Relaxed crystal structures

CoSn3 (I41/acd), relaxed in r2SCAN:
{"group": "I4_1/acd", "origin": 2, "cell": {"a": 6.268, "c": 34.269}, "sites": [["Co", "16d", 0, 0.25, 0.3355], ["Sn", "16f", 0.162, 0.412, 0.125], ["Sn", "32g", 0.1989, 0.0523, 0.0424]]}

Gd2CoSn4 (Amm2), relaxed in r2SCAN:
{"group": "Amm2", "cell": {"a": 4.45, "b": 4.459, "c": 17.035}, "sites": [["Gd", "2a", 0, 0, 0], ["Gd", "2b", 0.5, 0, 0.209], ["Co", "2a", 0, 0, 0.7959], ["Sn", "2a", 0, 0, 0.363], ["Sn", "2a", 0, 0, 0.6516], ["Sn", "2b", 0.5, 0, 0.5389], ["Sn", "2b", 0.5, 0, 0.8616]]}

Hf5CoSn3 (P63/mcm), relaxed in r2SCAN:
{"group": "P6_3/mcm", "cell": {"a": 8.564, "c": 5.766}, "sites": [["Hf", "4d", "1/3", "2/3", 0], ["Hf", "6g", 0.2498, 0, 0.25], ["Co", "2b", 0, 0, 0], ["Sn", "6g", 0.6045, 0, 0.25]]}

GdCo4Sn6 (I-42m), relaxed in r2SCAN:
{"group": "I-42m", "cell": {"a": 6.656, "c": 9.36}, "sites": [["Gd", "2a", 0, 0, 0], ["Co", "8i", 0.1716, 0.1716, 0.4242], ["Sn", "4c", 0, 0.5, 0], ["Sn", "8i", 0.1755, 0.1755, 0.7061]]}

Gd2CoSn4 (Pnma), relaxed in r2SCAN:
{"group": "Pnma", "cell": {"a": 16.601, "b": 4.475, "c": 8.939}, "sites": [["Gd", "4c", 0.3518, 0.25, 0.1012], ["Gd", "4c", 0.3529, 0.25, 0.6354], ["Co", "4c", 0.5588, 0.25, 0.1497], ["Sn", "4c", 0.7089, 0.25, 0.1342], ["Sn", "4c", 0.6724, 0.25, 0.6321], ["Sn", "4c", 0.4885, 0.25, 0.3908], ["Sn", "4c", 0.5081, 0.25, 0.8765]]}
